Relaxed structures from a DFT study of gaseous Zn(allyl)2; name: bis(allyl)zinc

They can include metastable forms and fragments. An ion may have rearranged or come apart. Learned potentials proposed many of the starting structures.

The neutral form of Zn(allyl)2 (6 C, 10 H and 1 Zn atoms, singlet), relaxed in ωB97X-D3(BJ):
17
pbc="F F F"
Zn 0.182 0.906 0.275
C 2.802 -0.898 -1.587
C 2.309 -0.827 -0.344
C 2.071 0.421 0.448
H 3.118 0.002 -2.129
H 2.915 -1.856 -2.102
H 2.013 -1.767 0.143
H 2.323 0.274 1.511
H 2.685 1.256 0.069
C -1.725 1.305 0.078
C -2.477 0.01 0.093
C -3.088 -0.542 1.149
H -1.898 1.857 -0.861
H -2.036 1.956 0.913
H -2.487 -0.548 -0.854
H -3.119 -0.036 2.121
H -3.587 -1.513 1.076

The cation of Zn(allyl)2 (6 C, 10 H and 1 Zn atoms, charge +1, doublet), relaxed in ωB97X-D3(BJ):
17
pbc="F F F"
Zn 0.442 1.569 0.495
C 0.99 -1.412 -0.716
C 1.659 -0.727 0.264
C 2.178 0.624 0.128
H 0.87 -0.995 -1.722
H 0.679 -2.448 -0.56
H 1.776 -1.212 1.242
H 2.929 0.932 0.866
H 2.418 0.945 -0.897
C -1.57 1.543 0.559
C -1.743 0.431 -0.358
C -1.638 -0.892 -0.015
H -1.961 2.513 0.228
H -1.773 1.33 1.62
H -1.929 0.676 -1.412
H -1.487 -1.201 1.025
H -1.839 -1.676 -0.749

The anion of Zn(allyl)2 (6 C, 10 H and 1 Zn atoms, charge -1, doublet), relaxed in ωB97X-D3(BJ):
17
pbc="F F F"
Zn 0.259 1.624 -0.337
C 1.45 0.217 -1.294
C 0.546 -0.88 -1.664
C -0.054 -1.105 -2.856
H 2.198 -0.086 -0.542
H 1.949 0.683 -2.158
H 0.276 -1.563 -0.843
H -0.776 -1.918 -2.987
H 0.15 -0.468 -3.725
C -1.237 1.124 1.015
C -0.679 0.042 1.838
C -0.101 0.132 3.058
H -1.521 2.014 1.597
H -2.085 0.789 0.394
H -0.674 -0.952 1.365
H 0.353 -0.74 3.541
H -0.054 1.087 3.597
